Relaxed structures: amorphous Ti59Ta36Hf5 oxide

A learned potential made each cell by melting and quenching, and DFT then relaxed it at 0 K.

A cell of the glass, with its volume free (HfO70Ta12Ti19), relaxed in r2SCAN+rVV10:
102
Lattice="10.66 0 0 0 10.66 0 0 0 10.66" pbc="T T T"
Ta 0.662 5.194 0.192
O 4.016 0.203 0.55
Hf 2.923 2.293 0.577
O 2.203 4.117 0.594
O 8.14 9.749 0.559
O 7.231 6.143 0.785
Ta 6.392 3.135 0.857
Ti 9.552 8.355 1.031
O 1.489 0.975 1.091
O 9.883 6.494 1.24
O 1.619 6.485 1.333
O 9.218 1.616 1.39
Ti 5.447 6.444 1.501
Ti 5.583 10.293 1.453
O 6.326 1.335 1.573
O 10.572 3.998 1.65
O 5.284 4.453 1.734
O 7.915 3.762 2
O 5.88 8.301 2.112
Ti 8.409 5.818 2.299
O 2.168 8.876 2.273
Ti 1.257 10.445 2.366
O 10.129 9.574 2.536
O 3.769 2.604 2.603
O 3.985 6.428 2.716
Ta 9.616 2.887 2.783
O 8.537 7.629 2.774
Ti 2.209 7.143 2.86
O 4.79 10.421 3.029
Ti 3.83 4.489 3.154
O 6.673 6.1 3.152
O 0.008 1.16 3.366
O 2.091 4.999 3.455
O 2.389 0.59 3.64
Ta 6.859 7.955 3.777
O 7.624 9.755 3.801
O 9.286 4.948 3.92
O 8.456 1.713 4.017
Ta 4.263 1.258 4.12
Ta 9.347 10.446 4.204
O 0.737 7.013 4.274
O 0.366 3.238 4.36
O 5.915 1.928 4.587
Ti 0.751 5.17 4.725
O 4.405 4.603 4.805
O 2.782 8.177 4.844
Ta 1.295 1.634 4.992
O 0.649 10.31 5.05
O 2.997 2.395 5.195
O 5.585 8.19 5.254
O 6.935 4.096 5.383
O 7.64 6.869 5.364
O 9.553 8.883 5.518
O 4.244 0.062 5.651
Ta 7.491 2.259 5.715
Ti 1.086 8.516 5.657
Ta 8.499 5.064 5.848
O 8.668 0.511 6.061
O 2.039 4.926 6.105
Ti 3.926 9.033 6.05
O 9.014 3.256 6.339
O 10.372 5.399 6.356
Ti 3.904 4.687 6.602
O 0.963 1.611 6.83
Ti 6.437 7.287 6.839
O 2.306 9.216 7.008
O 5.225 5.904 7.089
Ti 9.036 9.752 7.136
O 0.691 7.499 7.239
O 6.74 1.883 7.38
O 7.653 8.55 7.499
O 4.428 3.289 7.593
O 7.925 5.723 7.589
O 4.823 8.408 7.625
Ti 1.106 5.569 7.78
O 10.628 9.857 8.024
O 3.047 5.795 8.104
O 4.659 0.597 8.511
Ti 1.11 1.154 8.611
Ti 5.448 2.218 8.625
Ti 4.363 6.872 8.846
O 8.157 10.41 8.809
Ta 1.222 8.556 8.888
O 0.855 4.335 8.985
O 6.369 7.11 8.964
O 2.327 2.175 9.319
O 2.095 10.332 9.308
O 3.104 8.19 9.44
O 10.192 1.466 9.494
O 0.883 6.692 9.476
Ti 7.321 8.824 9.464
Ta 7.832 5.699 9.552
Ti 3.992 9.991 9.579
O 6.646 4.254 9.853
O 8.622 7.621 9.949
O 7.269 1.962 9.994
O 9.403 4.919 10.054
O 5.689 9.328 10.289
Ta 8.693 0.848 10.403
O 4.795 2.631 10.438
O 4.57 6.405 10.602
O 0.21 8.92 10.6

A cell of the glass, with its volume free (Hf2O70Ta12Ti18), relaxed in r2SCAN+rVV10:
102
Lattice="10.8774 0 0 0 10.8774 0 0 0 10.8774" pbc="T T T"
O 3.015 8.101 0.291
Ti 9.463 0.632 0.453
O 6.081 1.523 0.543
O 0.028 4.573 0.844
O 3.137 0.739 0.996
O 7.997 10.597 0.954
O 9.359 8.285 1.19
Ta 2.003 4.231 1.546
Ti 7.463 8.664 1.477
O 6.497 4.284 1.811
Ta 1.466 0.61 1.856
O 2.812 5.895 1.875
O 10.388 0.005 1.999
O 0.903 2.498 1.953
Ta 2.598 7.788 2.029
O 5.98 9.856 2.042
Ti 6.675 0.585 2.075
O 1.501 9.498 2.08
O 3.55 3.324 2.186
Hf 10.007 3.489 2.428
O 8.481 2.099 2.529
O 0.754 7.262 2.561
O 9.032 5.19 2.722
O 6.977 7.235 2.663
Ta 10.404 8.835 2.656
Ti 7.31 5.498 3.114
Ti 5.03 3.649 3.168
O 0.82 4.649 3.23
O 4.01 8.014 3.244
O 5.961 2.15 3.262
O 8.495 9.274 3.273
O 2.021 0.885 3.609
O 5.381 5.49 3.73
O 7.289 0.328 3.941
O 9.809 7.472 4.08
Ti 0.258 6.1 4.234
Ti 7.972 2.086 4.369
O 10.005 2.979 4.379
Ti 5.248 7.23 4.362
O 0.018 9.726 4.383
O 4.338 10.862 4.392
O 7.515 3.928 4.682
Ti 8.194 8.252 4.753
O 6.314 8.793 4.832
O 4.148 3.603 4.872
O 7.495 6.459 5.017
O 1.719 6.728 5.019
Ti 5.924 10.634 5.072
Ti 2.66 0.21 5.168
O 9.232 1.056 5.544
O 10.019 5.47 5.631
O 2.342 9.413 5.691
Ti 10.271 10.445 5.837
O 0.841 0.901 5.913
O 4.302 7.081 5.858
O 6.661 1.522 5.981
Ta 10.678 2.517 6.106
O 1.384 3.607 6.097
Ti 8.346 5.051 6.083
Ti 2.603 7.732 6.303
O 8.741 9.234 6.275
Ta 3.214 3.234 6.366
O 3.312 1.407 6.473
O 9.091 3.347 6.917
O 5.504 10.335 6.89
O 1.442 7.238 7.622
O 7.765 5.659 7.713
O 10.724 10.07 7.655
Ta 6.832 1.113 7.815
O 3.906 4.065 7.871
O 3.465 8.695 8.036
O 0.051 1.945 8.131
O 8.7 0.992 8.151
O 5.934 7.634 8.405
Ti 8.94 9.546 8.391
Ta 5.167 9.324 8.485
O 5.168 1.301 8.632
O 7.141 10.127 8.654
O 7.245 2.848 8.822
Ti 9.226 2.757 8.792
O 8.756 7.864 8.918
Ta 0.831 0.334 9.118
O 10.306 4.277 9.056
O 2.609 1.103 9.236
O 3.426 6.373 9.351
Ta 7.236 6.573 9.357
Ta 2.039 7.704 9.379
Ti 3.973 4.709 9.583
O 1.516 9.543 9.594
O 5.85 5.198 9.897
O 9.811 10.412 9.891
O 4.757 10.158 10.134
O 0.56 6.846 10.162
Ta 4.226 1.151 10.323
Ti 10.204 5.469 10.337
O 4.691 3.089 10.413
O 8.319 5.329 10.514
O 2.441 4.209 10.603
O 8.907 2.387 10.753
Hf 6.703 3.467 10.801
O 0.565 1.028 10.865
O 6.928 7.812 10.868

A cell of the glass, with its volume free (Hf2O67Ta10Ti19), relaxed in r2SCAN+rVV10:
98
Lattice="10.5409 0 0 0 10.5409 0 0 0 10.5409" pbc="T T T"
O 4.89 0.166 0.232
Hf 0.643 1.716 0.164
O 1.625 7.498 0.373
O 5.895 5.301 0.575
O 9.53 8.363 0.636
O 3.215 5.132 0.767
O 10.032 5.488 0.983
Ti 4.959 3.928 1.148
Ti 0.956 9.163 1.065
Ta 6.704 0.65 1.188
O 6.18 2.477 1.203
O 6.663 9.084 1.185
Ta 3.328 0.471 1.342
Ti 3.235 7.058 1.321
O 10.018 2.7 1.448
O 2.914 9.086 1.615
O 1.33 0.416 1.769
O 7.79 6.521 1.88
O 3.484 2.404 2.017
Ti 9.495 7.103 2.107
O 4.765 7.282 2.488
Ti 9.928 4.071 2.584
O 7.734 0.544 2.744
Ta 6.687 7.849 2.65
O 0.473 8.405 2.694
O 4.512 0.42 3.005
O 4.631 4.458 3.056
O 2.55 6.344 3.13
O 8.47 8.394 3.3
O 0.979 3.996 3.494
O 10.138 6.011 3.499
O 8.613 3.517 3.734
Ta 4.257 2.414 3.778
O 6.099 2.617 3.929
O 6.21 9.294 4
Ta 4.287 6.063 4.079
O 6.402 6.539 4.133
Ti 8.318 10.102 4.237
Ti 0.9 9.194 4.334
O 10.074 10.437 4.316
Ti 1.176 5.537 4.406
O 2.652 9.595 4.507
Ta 4.557 9.752 4.872
O 3.118 3.329 4.956
Ta 7.522 2.813 5.175
O 4.436 7.823 5.219
O 4.002 1.122 5.271
O 7.641 0.916 5.417
O 0.551 7.828 5.411
O 2.839 5.944 5.539
O 5.153 5.301 5.741
Ti 6.878 6.333 5.91
O 1.009 1.885 5.997
O 7.621 4.631 6.045
O 8.252 9.1 5.989
O 0.383 4.995 6.056
Ti 2.69 2.101 6.346
O 8.697 6.646 6.299
O 9.181 2.928 6.382
O 6.015 2.824 6.505
O 5.358 10.014 6.633
Ti 4.134 6.536 6.842
Ta 9.367 4.871 7.015
O 0.143 10.159 6.981
Ti 10.052 1.417 7.121
Hf 9.914 8.121 7.096
Ti 7.38 10.114 7.284
O 6.031 6.968 7.377
O 2.902 0.41 7.524
O 3.206 3.242 7.741
O 8.355 0.927 7.826
O 3.727 8.092 7.776
Ta 5.176 3.349 8.074
O 9.904 6.382 8.347
O 1.088 8.368 8.291
O 4.231 5.399 8.378
O 8.68 9.012 8.449
O 5.213 1.462 8.531
Ti 1.382 10.268 8.468
O 0.499 1.563 8.611
Ta 4.544 10.255 8.598
O 6.566 4.53 8.677
O 9.611 4.02 8.751
O 6.291 9.525 8.839
O 1.788 5.841 9.017
Ti 2.572 7.621 9.15
Ti 5.916 6.129 9.453
O 2.912 9.551 9.569
Ti 2.812 4.359 9.664
Ti 0.004 5.24 9.741
O 7.266 7.215 9.834
O 4.415 3.382 9.989
O 1.178 3.702 10.137
Ti 8.01 8.875 10.127
O 0.39 10.231 10.132
O 4.198 7.259 10.286
O 2.587 1.453 10.386
O 7.998 0.34 10.489

A cell of the glass, with its volume free (HfO70Ta12Ti19), relaxed in r2SCAN+rVV10:
102
Lattice="10.69 0 0 0 10.69 0 0 0 10.69" pbc="T T T"
O 4.377 4.889 0.031
O 8.171 4.949 0.111
O 9.283 2.339 0.24
Ti 4.6 2.893 0.349
Ti 7.622 9.417 0.61
O 3.018 9.786 0.558
Ti 7.685 3.26 0.694
O 9.946 6.415 0.715
O 0.689 8.446 0.852
O 4.711 1.25 1.068
O 1.586 5.413 1.082
O 9.215 10.326 1.1
O 2.979 3.225 1.326
O 6.388 6.031 1.438
O 0.858 0.426 1.481
Ti 8.424 6.229 1.743
O 5.966 3.408 1.801
Ti 0.71 6.841 1.941
O 7.89 8.005 1.852
Ta 9.923 1.31 1.979
Ti 6.188 1.054 2.119
O 0.217 2.968 2.133
Ti 1.918 9.752 2.073
O 7.935 1.815 2.172
O 6.541 9.974 2.289
Ti 1.754 3.872 2.416
O 8.35 4.446 2.537
O 2.327 7.734 2.543
O 4.868 7.744 2.926
Ti 6.157 4.859 3.037
O 9.844 6.486 3.229
O 2.863 0.058 3.346
Ti 6.464 8.375 3.347
O 0.471 9.142 3.324
O 4.481 5.208 3.372
O 1.791 5.475 3.591
O 5.373 1.242 3.711
O 9.933 0.844 3.834
O 7.222 6.599 3.774
Ta 3.399 6.789 3.833
O 2.426 2.893 4.055
Ta 3.646 1.405 4.43
O 6.898 3.901 4.437
Ta 8.954 4.288 4.433
O 8.496 9.116 4.38
O 0.081 3.902 4.576
Ti 10.376 9.903 4.661
Ti 8.958 7.349 4.794
O 5.979 9.232 4.937
O 3.521 7.955 5.256
O 4.685 2.966 5.407
Ta 1.782 4.279 5.579
O 3.184 5.557 5.612
O 8.689 2.969 5.738
O 8.68 5.632 5.714
O 7.188 0.99 5.835
O 10.371 7.833 5.763
O 1.046 10.316 5.856
Ti 6.308 2.839 5.989
O 3.659 0.678 6.127
Ta 7.305 9.716 6.169
O 7.789 7.828 6.434
O 0.677 5.325 6.643
O 5.557 6.627 6.561
O 9.279 10.316 6.575
Ti 8.908 1.496 6.741
O 2.423 3.015 6.885
O 6.805 4.294 7.092
Ta 3.724 7.038 7.052
O 1.882 7.635 7.177
Ta 7.204 6.092 7.302
O 10.664 1.695 7.414
Ti 0.313 6.974 7.459
O 5.507 2.019 7.652
Ta 0.602 10.482 7.682
Ta 3.592 1.718 7.839
O 6.707 10.042 7.915
O 4.131 8.524 8.205
O 2.257 0.377 8.321
O 3.358 5.678 8.32
O 9.026 6.481 8.254
O 8.183 1.637 8.355
O 0.184 8.805 8.557
O 9.462 3.911 8.725
Ti 6.526 0.939 8.965
O 6.422 6.323 9.056
O 4.606 0.362 9.188
O 0.738 5.959 9.184
Ti 10.296 2.399 9.293
O 3.569 2.926 9.388
O 10.497 0.376 9.507
Ti 9.652 5.472 9.604
O 1.056 3.254 9.792
Hf 2.387 4.798 9.879
O 8.677 8.65 10.032
Ta 4.246 9.274 9.952
O 6.406 2.758 10.15
Ti 10.283 9.4 10.369
O 3.707 7.37 10.494
O 6.921 0.331 10.636
Ta 5.364 6.482 10.592
O 5.881 8.56 10.644

A cell of the glass, with its volume free (HfO70Ta12Ti19), relaxed in r2SCAN+rVV10:
102
Lattice="10.6477 0 0 0 10.6477 0 0 0 10.6477" pbc="T T T"
O 9.204 6.27 0.018
O 5.96 10.124 0.006
O 10.425 3.618 0.319
Ti 5.211 7.992 0.322
Hf 4.042 4.941 0.563
Ta 4.067 0.123 0.769
O 1.955 4.732 0.859
O 7.189 7.825 0.905
Ta 9.727 1.795 1.007
Ti 9.274 4.93 1.223
O 8.148 0.788 1.333
O 2.921 1.773 1.315
O 0.199 0.212 1.379
O 5.187 6.425 1.422
O 8.404 3.275 1.555
Ta 6.659 2.223 1.697
Ta 0.718 8.781 1.674
O 2.477 10.013 1.722
O 5.615 3.87 1.808
O 1.544 7.101 1.812
O 4.787 9.03 1.924
O 5.261 1.001 1.965
O 9.602 8.346 2.097
Ti 1.728 0.991 2.321
O 7.912 5.753 2.386
O 0.199 2.23 2.67
Ti 1.668 5.475 2.718
Ti 7.911 7.883 2.661
O 3.601 5.08 2.754
O 10.312 5.139 2.757
Ta 5.616 5.44 3.101
O 7.153 9.386 3.331
O 7.046 2.162 3.561
O 6.14 7.177 3.574
O 1.072 9.069 3.638
Ti 5.382 9.026 3.69
Ti 8.796 5.223 4.138
O 2.003 1.132 4.165
O 7.007 4.569 4.246
O 1.677 3.75 4.325
O 1.58 6.368 4.286
O 8.758 7.087 4.433
O 3.763 7.954 4.424
O 4.659 10.487 4.529
Ta 0.265 2.317 4.665
O 9.622 0.835 4.907
O 9.55 3.584 4.897
O 4.694 5.323 4.943
O 4.466 2.606 4.954
Ta 1.846 8.136 5.048
Ti 6.363 2.71 5.145
Ti 3.27 4.004 5.21
Ti 3.321 0.58 5.434
Ti 4.574 6.96 5.844
O 5.925 8.189 5.84
O 6.835 1.146 5.894
O 2.456 9.746 5.977
O 8.22 9.137 6.077
O 9.204 5.548 6.235
O 0.286 8.069 6.216
Ta 8.5 0.366 6.362
O 0.892 1.908 6.433
Ta 9.148 7.47 6.419
O 2.852 6.906 6.52
O 7.06 3.783 6.595
O 2.965 3.695 6.894
O 3.578 0.994 7.231
O 8.955 2.037 7.329
Ti 8.929 3.99 7.322
O 4.927 6.001 7.585
Ti 6.364 8.829 7.553
O 9.964 10.446 7.626
O 7.622 7.282 7.712
O 4.588 9.122 7.715
O 7.151 10.446 8.086
Ta 0.15 1.589 8.202
O 5.256 2.957 8.181
O 10.492 3.67 8.287
Ta 6.115 4.634 8.263
Ti 3.529 2.529 8.394
O 9.807 7.654 8.376
O 2.156 8.359 8.423
Ti 2.92 6.648 8.461
Ti 3.277 10.074 8.531
O 1.433 0.05 8.649
O 8.024 4.763 8.669
Ti 0.437 9.031 8.675
O 1.456 5.749 8.847
O 1.642 2.38 9.22
O 6.215 7.908 9.352
O 3.287 4.045 9.536
O 3.872 0.958 9.658
Ta 8.178 7.615 9.729
O 9.625 1.351 9.817
Ti 1.281 4.154 9.796
Ti 7.36 0.305 9.988
O 5.765 4.836 10.035
O 8.612 9.366 9.989
O 3.811 6.711 10.1
O 3.749 9.213 10.225
O 6.705 1.978 10.369
O 0.56 8.75 10.425
